Relaxed structures: Fm-3m HfN(100) on I-4 ZnAl2Se4(001)

13 cells of HfN(100) on 4 of ZnAl2Se4(001), with [05-1] along [010]; the film is strained by −3.7% and −3.7% in the plane and +1.3% along its normal. The learned potential PET-MAD placed the film on the substrate, for up to three pairs of terminations. DFT then relaxed up to 6 Å on each side of the interface, with the rest of the substrate held and the rest of the film rigid, and the same atoms of each slab alone.

The interface (32 Al, 78 Hf, 78 N, 64 Se and 16 Zn atoms), relaxed in r2SCAN+rVV10:
268
Lattice="0 11.0858 0 -11.0858 0 0 0 0 48" pbc="T T F"
Se -9.701 1.312 7.203
Se -1.39 4.227 7.204
Se -4.158 6.855 7.203
Se -6.933 9.77 7.204
Se -4.212 1.365 7.543
Se -6.879 4.181 7.543
Se -9.755 6.907 7.543
Se -1.336 9.724 7.543
Al -10.802 0.007 8.732
Al -2.772 0.004 8.729
Zn -8.327 2.462 8.698
Zn -2.77 3.084 8.696
Al -8.315 5.546 8.729
Al -5.259 5.55 8.732
Al -0.287 5.534 8.733
Zn -2.784 8.005 8.698
Zn -8.312 8.627 8.696
Al -5.83 11.077 8.733
Se -9.793 4.197 10.149
Se -4.25 9.74 10.149
Se -1.294 1.346 10.152
Se -6.836 6.889 10.152
Se -7.013 1.282 10.372
Se -4.074 4.261 10.375
Se -1.47 6.825 10.372
Se -9.617 9.804 10.375
Al -5.545 2.771 11.535
Al -0.002 8.313 11.535
Al -0.002 2.77 11.654
Al -5.545 8.313 11.654
Se -9.626 1.368 12.835
Se -4.083 1.368 12.835
Se -7.003 4.175 12.835
Se -1.46 4.175 12.835
Se -9.626 6.911 12.835
Se -4.083 6.911 12.835
Se -7.003 9.718 12.835
Se -1.46 9.718 12.835
Zn -5.543 0 14.27
Zn 0 0 14.27
Al -8.314 2.772 14.27
Al -2.772 2.772 14.27
Zn -5.543 5.543 14.27
Zn 0 5.543 14.27
Al -8.314 8.314 14.27
Al -2.772 8.314 14.27
Se -6.911 1.46 15.704
Se -1.368 1.46 15.704
Se -9.718 4.083 15.704
Se -4.175 4.083 15.704
Se -6.911 7.003 15.704
Se -1.368 7.003 15.704
Se -9.718 9.626 15.704
Se -4.175 9.626 15.704
Al -8.314 0 16.983
Al -2.772 0 16.983
Al -8.314 5.543 16.983
Al -2.772 5.543 16.983
Se -9.774 1.403 18.261
Se -4.231 1.403 18.261
Se -6.855 4.14 18.261
Se -1.312 4.14 18.261
Se -9.774 6.946 18.261
Se -4.231 6.946 18.261
Se -6.855 9.682 18.261
Se -1.312 9.682 18.261
Al -5.543 0 19.696
Al 0 0 19.696
Zn -8.314 2.772 19.696
Zn -2.772 2.772 19.696
Al -5.543 5.543 19.696
Al 0 5.543 19.696
Zn -8.314 8.314 19.696
Zn -2.772 8.314 19.696
Se -6.946 1.312 21.13
Se -1.403 1.312 21.13
Se -9.682 4.231 21.13
Se -4.14 4.231 21.13
Se -6.946 6.855 21.13
Se -1.403 6.855 21.13
Se -9.682 9.774 21.13
Se -4.14 9.774 21.13
Al -5.556 2.777 22.326
Al -0.008 2.772 22.444
Al -5.515 8.281 22.361
Al -11.056 8.289 22.546
Se -4.16 1.234 23.476
Se -6.952 4.258 23.544
Se -9.6 1.28 23.58
Se -3.965 7.003 23.63
Se -7.111 9.539 23.603
Se -1.407 4.124 23.94
Se -1.259 9.842 23.903
Se -9.812 6.734 23.977
Al -8.138 2.684 24.838
Zn -5.609 10.911 24.885
Al -3.098 2.701 24.96
Zn -5.376 5.546 24.992
Al -8.084 7.944 25.119
Al -2.905 8.583 25.126
Zn -10.932 0.241 25.507
Se -6.81 1.327 26.33
Al -0.758 3.787 26.375
Se -1.785 1.445 26.473
Se -9.371 3.659 26.55
Se -4.192 4.11 26.47
Zn -10.652 6.381 26.461
Se -4.392 9.76 26.546
Se -6.726 6.671 26.6
Se -9.3 9.108 26.748
Se -1.907 7.329 26.783
Al -9.016 0.614 27.055
N -8.713 0.749 29.03
Hf -9.961 7.169 29.05
Hf -5.711 8.004 29.022
Hf -0.56 4.64 29.103
Hf -3.121 6.303 29.132
Hf -6.545 1.191 29.217
N -4.427 1.607 29.2
Hf -2.282 2.044 29.194
Hf -9.124 2.945 29.225
N -6.97 3.33 29.236
Hf -4.828 3.746 29.174
Hf -7.403 5.473 29.185
Hf -1.462 8.824 29.218
Hf -4.005 10.551 29.194
Hf -10.889 0.33 29.291
N -0.151 2.482 29.309
N -2.691 4.186 29.319
N -5.243 5.88 29.266
N -7.84 7.576 29.345
N -3.603 8.41 29.34
Hf -8.293 9.661 29.263
N -6.169 10.124 29.254
N -1.885 10.957 29.252
N -9.518 5.052 29.353
N -0.985 6.718 29.423
N -10.46 9.285 29.392
N -5.715 7.997 31.327
N -10.835 0.325 31.418
N -6.562 1.174 31.381
N -2.295 2.035 31.386
N -9.115 2.892 31.412
N -4.847 3.742 31.372
N -0.582 4.593 31.416
N -7.403 5.444 31.373
N -3.144 6.295 31.369
N -9.969 7.151 31.413
N -1.462 8.847 31.411
N -8.28 9.701 31.434
N -4.012 10.556 31.386
Hf -8.698 0.753 31.542
Hf -4.428 1.61 31.545
Hf -0.168 2.482 31.574
Hf -6.978 3.324 31.553
Hf -2.711 4.177 31.568
Hf -9.545 5.034 31.583
Hf -5.269 5.88 31.557
Hf -1.007 6.712 31.601
Hf -7.839 7.569 31.58
Hf -3.596 8.411 31.573
Hf -10.419 9.258 31.602
Hf -6.139 10.112 31.552
Hf -1.884 10.975 31.575
Hf -10.83 0.325 33.728
Hf -6.56 1.178 33.7
Hf -2.3 2.031 33.718
Hf -9.12 2.887 33.724
Hf -4.855 3.738 33.714
Hf -7.41 5.443 33.727
Hf -3.153 6.293 33.743
Hf -5.709 7.995 33.737
Hf -1.45 8.846 33.75
Hf -8.267 9.696 33.729
Hf -4.008 10.551 33.713
Hf -0.594 4.587 33.766
Hf -9.973 7.139 33.776
N -8.692 0.75 33.869
N -4.433 1.601 33.889
N -0.167 2.453 33.893
N -6.988 3.303 33.887
N -2.726 4.158 33.901
N -9.544 5.011 33.906
N -5.283 5.863 33.897
N -1.023 6.718 33.917
N -7.841 7.572 33.904
N -3.579 8.425 33.903
N -10.397 9.279 33.909
N -6.137 10.135 33.89
N -1.878 10.985 33.901
N -10.826 0.323 36.105
Hf -8.694 0.75 36.105
N -6.562 1.176 36.105
Hf -4.43 1.602 36.105
N -2.299 2.029 36.105
Hf -0.167 2.455 36.105
N -9.121 2.881 36.105
Hf -6.989 3.308 36.105
N -4.857 3.734 36.105
Hf -2.725 4.161 36.105
N -0.593 4.587 36.105
Hf -9.547 5.013 36.105
N -7.415 5.44 36.105
Hf -5.283 5.866 36.105
N -3.151 6.292 36.105
Hf -1.019 6.719 36.105
N -9.973 7.145 36.105
Hf -7.841 7.572 36.105
N -5.71 7.998 36.105
Hf -3.578 8.424 36.105
N -1.446 8.851 36.105
Hf -10.4 9.277 36.105
N -8.268 9.704 36.105
Hf -6.136 10.13 36.105
N -4.004 10.556 36.105
Hf -1.872 10.983 36.105
Hf -10.826 0.323 38.388
N -8.693 0.749 38.391
Hf -6.562 1.175 38.388
N -4.429 1.602 38.391
Hf -2.299 2.028 38.388
N -0.165 2.455 38.391
Hf -9.12 2.881 38.388
N -6.988 3.307 38.391
Hf -4.857 3.734 38.388
N -2.724 4.16 38.391
Hf -0.593 4.587 38.388
N -9.546 5.013 38.391
Hf -7.415 5.439 38.388
N -5.282 5.866 38.391
Hf -3.151 6.292 38.388
N -1.018 6.718 38.391
Hf -9.973 7.145 38.388
N -7.84 7.571 38.391
Hf -5.71 7.998 38.388
N -3.577 8.424 38.391
Hf -1.446 8.85 38.388
N -10.399 9.277 38.391
Hf -8.268 9.703 38.388
N -6.135 10.129 38.391
Hf -4.004 10.556 38.388
N -1.871 10.982 38.391
Hf -8.692 0.75 40.57
Hf -4.428 1.603 40.57
Hf -0.164 2.456 40.57
Hf -6.986 3.309 40.57
Hf -2.723 4.161 40.57
Hf -9.545 5.014 40.57
Hf -5.281 5.867 40.57
Hf -1.017 6.72 40.57
Hf -7.839 7.572 40.57
Hf -3.575 8.425 40.57
Hf -10.397 9.278 40.57
Hf -6.133 10.131 40.57
Hf -1.87 10.983 40.57
N -10.824 0.323 40.814
N -6.56 1.176 40.814
N -2.296 2.029 40.814
N -9.118 2.882 40.814
N -4.854 3.734 40.814
N -0.591 4.587 40.814
N -7.413 5.44 40.814
N -3.149 6.293 40.814
N -9.971 7.145 40.814
N -5.707 7.998 40.814
N -1.443 8.851 40.814
N -8.265 9.704 40.814
N -4.002 10.556 40.814

The strained slab of Fm-3m HfN(100) alone (78 Hf and 78 N atoms), relaxed in r2SCAN+rVV10:
156
Lattice="0 11.0858 0 -11.0858 0 0 0 0 25.6" pbc="T T F"
N -8.7 0.705 6.983
N -4.437 1.557 6.983
N -0.173 2.41 6.983
N -6.995 3.263 6.983
N -2.731 4.116 6.983
N -9.553 4.968 6.983
N -5.289 5.821 6.983
N -1.026 6.674 6.983
N -7.848 7.527 6.983
N -3.584 8.379 6.983
N -10.406 9.232 6.983
N -6.142 10.085 6.983
N -1.878 10.938 6.983
Hf -10.832 0.278 7.183
Hf -6.568 1.131 7.183
Hf -2.305 1.984 7.184
Hf -9.127 2.837 7.183
Hf -4.863 3.689 7.183
Hf -0.599 4.542 7.183
Hf -7.421 5.395 7.183
Hf -3.157 6.247 7.184
Hf -9.979 7.1 7.183
Hf -5.716 7.953 7.183
Hf -1.452 8.806 7.184
Hf -8.274 9.659 7.183
Hf -4.01 10.511 7.184
N -10.832 0.279 9.311
N -6.568 1.131 9.311
N -2.305 1.984 9.311
N -9.127 2.837 9.311
N -4.863 3.69 9.311
N -0.599 4.542 9.311
N -7.421 5.395 9.311
N -3.157 6.248 9.311
N -9.979 7.101 9.311
N -5.716 7.953 9.311
N -1.452 8.806 9.311
N -8.274 9.659 9.311
N -4.01 10.512 9.311
Hf -8.7 0.705 9.412
Hf -4.436 1.558 9.412
Hf -0.173 2.41 9.412
Hf -6.995 3.263 9.412
Hf -2.731 4.116 9.412
Hf -9.553 4.969 9.412
Hf -5.289 5.822 9.412
Hf -1.025 6.674 9.412
Hf -7.847 7.527 9.412
Hf -3.584 8.38 9.412
Hf -10.406 9.233 9.412
Hf -6.142 10.085 9.412
Hf -1.878 10.938 9.412
Hf -10.832 0.279 11.579
Hf -6.568 1.131 11.579
Hf -2.304 1.984 11.579
Hf -9.126 2.837 11.579
Hf -4.863 3.69 11.579
Hf -0.599 4.543 11.579
Hf -7.421 5.395 11.579
Hf -3.157 6.248 11.579
Hf -9.979 7.101 11.579
Hf -5.715 7.954 11.579
Hf -1.452 8.806 11.579
Hf -8.274 9.659 11.579
Hf -4.01 10.512 11.579
N -8.7 0.705 11.719
N -4.436 1.558 11.719
N -0.173 2.411 11.719
N -6.995 3.264 11.719
N -2.731 4.116 11.719
N -9.553 4.969 11.719
N -5.289 5.822 11.719
N -1.025 6.675 11.719
N -7.847 7.527 11.719
N -3.583 8.38 11.719
N -10.405 9.233 11.719
N -6.142 10.086 11.719
N -1.878 10.938 11.719
N -10.832 0.279 13.938
Hf -8.7 0.705 13.938
N -6.568 1.131 13.938
Hf -4.436 1.558 13.938
N -2.304 1.984 13.938
Hf -0.172 2.411 13.938
N -9.126 2.837 13.938
Hf -6.994 3.263 13.938
N -4.862 3.69 13.938
Hf -2.731 4.116 13.938
N -0.599 4.543 13.938
Hf -9.553 4.969 13.938
N -7.421 5.395 13.938
Hf -5.289 5.822 13.938
N -3.157 6.248 13.938
Hf -1.025 6.674 13.938
N -9.979 7.101 13.938
Hf -7.847 7.527 13.938
N -5.715 7.954 13.938
Hf -3.583 8.38 13.938
N -1.451 8.806 13.938
Hf -10.405 9.233 13.938
N -8.273 9.659 13.938
Hf -6.141 10.085 13.938
N -4.01 10.512 13.938
Hf -1.878 10.938 13.938
Hf -10.832 0.278 16.221
N -8.699 0.705 16.225
Hf -6.568 1.131 16.221
N -4.435 1.557 16.225
Hf -2.304 1.984 16.221
N -0.171 2.41 16.225
Hf -9.126 2.837 16.221
N -6.993 3.263 16.225
Hf -4.862 3.689 16.221
N -2.729 4.116 16.225
Hf -0.599 4.542 16.221
N -9.551 4.968 16.225
Hf -7.421 5.395 16.221
N -5.288 5.821 16.225
Hf -3.157 6.248 16.221
N -1.024 6.674 16.225
Hf -9.979 7.1 16.221
N -7.846 7.527 16.225
Hf -5.715 7.953 16.221
N -3.582 8.38 16.225
Hf -1.451 8.806 16.221
N -10.404 9.232 16.225
Hf -8.273 9.659 16.221
N -6.14 10.085 16.225
Hf -4.01 10.511 16.221
N -1.877 10.938 16.225
Hf -8.697 0.706 18.404
Hf -4.434 1.559 18.404
Hf -0.17 2.411 18.404
Hf -6.992 3.264 18.404
Hf -2.728 4.117 18.404
Hf -9.55 4.97 18.404
Hf -5.286 5.822 18.404
Hf -1.023 6.675 18.404
Hf -7.845 7.528 18.404
Hf -3.581 8.381 18.404
Hf -10.403 9.233 18.404
Hf -6.139 10.086 18.404
Hf -1.875 10.939 18.404
N -10.829 0.279 18.647
N -6.565 1.132 18.647
N -2.302 1.985 18.647
N -9.124 2.837 18.647
N -4.86 3.69 18.647
N -0.596 4.543 18.647
N -7.418 5.396 18.647
N -3.154 6.248 18.647
N -9.977 7.101 18.647
N -5.713 7.954 18.647
N -1.449 8.806 18.647
N -8.271 9.659 18.647
N -4.007 10.512 18.647
